Relaxed structures: Al2BiSbTe4

Hydrostatic pressure was applied to Al2BiSbTe4. The atoms and the lattice relaxed at each pressure.

Al2BiSbTe4 (P2/m), relaxed in r2SCAN (our DFT code):
{"group": "P2/m", "cell": {"a": 7.265, "b": 4.1, "c": 7.904, "beta": 106.52}, "sites": [["Al", "1a", 0, 0, 0], ["Al", "1e", 0.5, 0.5, 0], ["Bi", "1f", 0, 0.5, 0.5], ["Sb", "1g", 0.5, 0, 0.5], ["Te", "2m", 0.2702, 0, 0.7859], ["Te", "2n", 0.2335, 0.5, 0.2148]]}

Al2BiSbTe4 (P2/m), relaxed in LDA (VASP):
{"group": "P2/m", "cell": {"a": 7.002, "b": 4.015, "c": 7.964, "beta": 106.69}, "sites": [["Al", "1a", 0, 0, 0], ["Al", "1e", 0.5, 0.5, 0], ["Bi", "1f", 0, 0.5, 0.5], ["Sb", "1g", 0.5, 0, 0.5], ["Te", "2m", 0.2668, 0, 0.7876], ["Te", "2n", 0.2378, 0.5, 0.2148]]}

Al2BiSbTe4 (P2/m), relaxed in TM (VASP) (doubtful: it relaxed to a cell whose proportions differ from the given one's by over 8%):
{"group": "P2/m", "cell": {"a": 6.835, "b": 3.971, "c": 8.196, "beta": 106.6}, "sites": [["Al", "1a", 0, 0, 0], ["Al", "1e", 0.5, 0.5, 0], ["Bi", "1f", 0, 0.5, 0.5], ["Sb", "1g", 0.5, 0, 0.5], ["Te", "2m", 0.2633, 0, 0.7945], ["Te", "2n", 0.2404, 0.5, 0.2093]]}

Al2BiSbTe4 (P2/m), relaxed in HSEsol (our DFT code):
{"group": "P2/m", "cell": {"a": 7.147, "b": 3.998, "c": 7.827, "beta": 105.93}, "sites": [["Al", "1a", 0, 0, 0], ["Al", "1e", 0.5, 0.5, 0], ["Bi", "1f", 0, 0.5, 0.5], ["Sb", "1g", 0.5, 0, 0.5], ["Te", "2m", 0.2724, 0, 0.7865], ["Te", "2n", 0.2321, 0.5, 0.2141]]}

Al2BiSbTe4 (P2/m), relaxed in HSE06 (our DFT code):
{"group": "P2/m", "cell": {"a": 7.228, "b": 4.044, "c": 7.863, "beta": 106.07}, "sites": [["Al", "1a", 0, 0, 0], ["Al", "1e", 0.5, 0.5, 0], ["Bi", "1f", 0, 0.5, 0.5], ["Sb", "1g", 0.5, 0, 0.5], ["Te", "2m", 0.2728, 0, 0.7861], ["Te", "2n", 0.2318, 0.5, 0.2143]]}

Al2BiSbTe4 (P2/m), at 1 GPa, relaxed in r2SCAN (our DFT code):
{"group": "P2/m", "cell": {"a": 7.119, "b": 4.051, "c": 7.971, "beta": 106.4}, "sites": [["Al", "1a", 0, 0, 0], ["Al", "1e", 0.5, 0.5, 0], ["Bi", "1f", 0, 0.5, 0.5], ["Sb", "1g", 0.5, 0, 0.5], ["Te", "2m", 0.2698, 0, 0.7885], ["Te", "2n", 0.2338, 0.5, 0.2127]]}

Al2BiSbTe4 (P2/m), at 1 GPa, relaxed in PBEsol (our DFT code):
{"group": "P2/m", "cell": {"a": 6.923, "b": 3.996, "c": 8.036, "beta": 106.64}, "sites": [["Al", "1a", 0, 0, 0], ["Al", "1e", 0.5, 0.5, 0], ["Bi", "1f", 0, 0.5, 0.5], ["Sb", "1g", 0.5, 0, 0.5], ["Te", "2m", 0.2655, 0, 0.7893], ["Te", "2n", 0.2388, 0.5, 0.2134]]}

Al2BiSbTe4 (P2/m), at 1 GPa, relaxed in LDA (VASP):
{"group": "P2/m", "cell": {"a": 6.918, "b": 3.983, "c": 7.978, "beta": 106.65}, "sites": [["Al", "1a", 0, 0, 0], ["Al", "1e", 0.5, 0.5, 0], ["Bi", "1f", 0, 0.5, 0.5], ["Sb", "1g", 0.5, 0, 0.5], ["Te", "2m", 0.2659, 0, 0.7886], ["Te", "2n", 0.2385, 0.5, 0.2139]]}

Al2BiSbTe4 (P2/m), at 1 GPa, relaxed in TM (VASP):
{"group": "P2/m", "cell": {"a": 6.789, "b": 3.942, "c": 8.173, "beta": 106.46}, "sites": [["Al", "1a", 0, 0, 0], ["Al", "1e", 0.5, 0.5, 0], ["Bi", "1f", 0, 0.5, 0.5], ["Sb", "1g", 0.5, 0, 0.5], ["Te", "2m", 0.2638, 0, 0.7943], ["Te", "2n", 0.24, 0.5, 0.2094]]}

Al2BiSbTe4 (P2/m), at 1 GPa, relaxed in HSE06 (our DFT code):
{"group": "P2/m", "cell": {"a": 6.988, "b": 4.056, "c": 8.026, "beta": 107.95}, "sites": [["Al", "1a", 0, 0, 0], ["Al", "1e", 0.5, 0.5, 0], ["Bi", "1f", 0, 0.5, 0.5], ["Sb", "1g", 0.5, 0, 0.5], ["Te", "2m", 0.2579, 0, 0.7905], ["Te", "2n", 0.246, 0.5, 0.2145]]}

Al2BiSbTe4 (P2/m), at 2 GPa, relaxed in r2SCAN (our DFT code):
{"group": "P2/m", "cell": {"a": 6.998, "b": 4.035, "c": 8.02, "beta": 106.91}, "sites": [["Al", "1a", 0, 0, 0], ["Al", "1e", 0.5, 0.5, 0], ["Bi", "1f", 0, 0.5, 0.5], ["Sb", "1g", 0.5, 0, 0.5], ["Te", "2m", 0.2647, 0, 0.7906], ["Te", "2n", 0.2386, 0.5, 0.2121]]}

Al2BiSbTe4 (P2/m), at 2 GPa, relaxed in PBEsol (our DFT code):
{"group": "P2/m", "cell": {"a": 6.854, "b": 3.964, "c": 8.039, "beta": 106.52}, "sites": [["Al", "1a", 0, 0, 0], ["Al", "1e", 0.5, 0.5, 0], ["Bi", "1f", 0, 0.5, 0.5], ["Sb", "1g", 0.5, 0, 0.5], ["Te", "2m", 0.265, 0, 0.7899], ["Te", "2n", 0.2391, 0.5, 0.2129]]}

Al2BiSbTe4 (P2/m), at 2 GPa, relaxed in LDA (VASP):
{"group": "P2/m", "cell": {"a": 6.849, "b": 3.952, "c": 7.985, "beta": 106.54}, "sites": [["Al", "1a", 0, 0, 0], ["Al", "1e", 0.5, 0.5, 0], ["Bi", "1f", 0, 0.5, 0.5], ["Sb", "1g", 0.5, 0, 0.5], ["Te", "2m", 0.2656, 0, 0.7893], ["Te", "2n", 0.2388, 0.5, 0.2134]]}

Al2BiSbTe4 (P2/m), at 2 GPa, relaxed in TM (VASP):
{"group": "P2/m", "cell": {"a": 6.747, "b": 3.909, "c": 8.144, "beta": 106.03}, "sites": [["Al", "1a", 0, 0, 0], ["Al", "1e", 0.5, 0.5, 0], ["Bi", "1f", 0, 0.5, 0.5], ["Sb", "1g", 0.5, 0, 0.5], ["Te", "2m", 0.2661, 0, 0.7938], ["Te", "2n", 0.2377, 0.5, 0.2092]]}

Al2BiSbTe4 (P2/m), at 2 GPa, relaxed in HSE06 (our DFT code):
{"group": "P2/m", "cell": {"a": 6.954, "b": 4.014, "c": 7.99, "beta": 107.3}, "sites": [["Al", "1a", 0, 0, 0], ["Al", "1e", 0.5, 0.5, 0], ["Bi", "1f", 0, 0.5, 0.5], ["Sb", "1g", 0.5, 0, 0.5], ["Te", "2m", 0.2622, 0, 0.7901], ["Te", "2n", 0.2418, 0.5, 0.2136]]}

Al2BiSbTe4 (P2/m), at 3 GPa, relaxed in r2SCAN (our DFT code):
{"group": "P2/m", "cell": {"a": 6.945, "b": 4.002, "c": 8.011, "beta": 106.72}, "sites": [["Al", "1a", 0, 0, 0], ["Al", "1e", 0.5, 0.5, 0], ["Bi", "1f", 0, 0.5, 0.5], ["Sb", "1g", 0.5, 0, 0.5], ["Te", "2m", 0.2655, 0, 0.7911], ["Te", "2n", 0.2379, 0.5, 0.2116]]}

Al2BiSbTe4 (P2/m), at 3 GPa, relaxed in PBEsol (our DFT code):
{"group": "P2/m", "cell": {"a": 6.797, "b": 3.937, "c": 8.037, "beta": 106.46}, "sites": [["Al", "1a", 0, 0, 0], ["Al", "1e", 0.5, 0.5, 0], ["Bi", "1f", 0, 0.5, 0.5], ["Sb", "1g", 0.5, 0, 0.5], ["Te", "2m", 0.2646, 0, 0.7902], ["Te", "2n", 0.2395, 0.5, 0.2127]]}

Al2BiSbTe4 (P2/m), at 3 GPa, relaxed in LDA (VASP):
{"group": "P2/m", "cell": {"a": 6.788, "b": 3.926, "c": 7.988, "beta": 106.49}, "sites": [["Al", "1a", 0, 0, 0], ["Al", "1e", 0.5, 0.5, 0], ["Bi", "1f", 0, 0.5, 0.5], ["Sb", "1g", 0.5, 0, 0.5], ["Te", "2m", 0.2651, 0, 0.7899], ["Te", "2n", 0.2393, 0.5, 0.2132]]}

Al2BiSbTe4 (P2/m), at 3 GPa, relaxed in TM (VASP):
{"group": "P2/m", "cell": {"a": 6.703, "b": 3.887, "c": 8.13, "beta": 106.09}, "sites": [["Al", "1a", 0, 0, 0], ["Al", "1e", 0.5, 0.5, 0], ["Bi", "1f", 0, 0.5, 0.5], ["Sb", "1g", 0.5, 0, 0.5], ["Te", "2m", 0.2653, 0, 0.7937], ["Te", "2n", 0.2388, 0.5, 0.2097]]}

Al2BiSbTe4 (P2/m), at 3 GPa, relaxed in HSEsol (our DFT code):
{"group": "P2/m", "cell": {"a": 6.855, "b": 3.939, "c": 7.923, "beta": 106.78}, "sites": [["Al", "1a", 0, 0, 0], ["Al", "1e", 0.5, 0.5, 0], ["Bi", "1f", 0, 0.5, 0.5], ["Sb", "1g", 0.5, 0, 0.5], ["Te", "2m", 0.2642, 0, 0.79], ["Te", "2n", 0.2404, 0.5, 0.2136]]}

Al2BiSbTe4 (P2/m), at 3 GPa, relaxed in HSE06 (our DFT code):
{"group": "P2/m", "cell": {"a": 6.912, "b": 3.98, "c": 7.966, "beta": 106.95}, "sites": [["Al", "1a", 0, 0, 0], ["Al", "1e", 0.5, 0.5, 0], ["Bi", "1f", 0, 0.5, 0.5], ["Sb", "1g", 0.5, 0, 0.5], ["Te", "2m", 0.2634, 0, 0.7902], ["Te", "2n", 0.2406, 0.5, 0.2131]]}
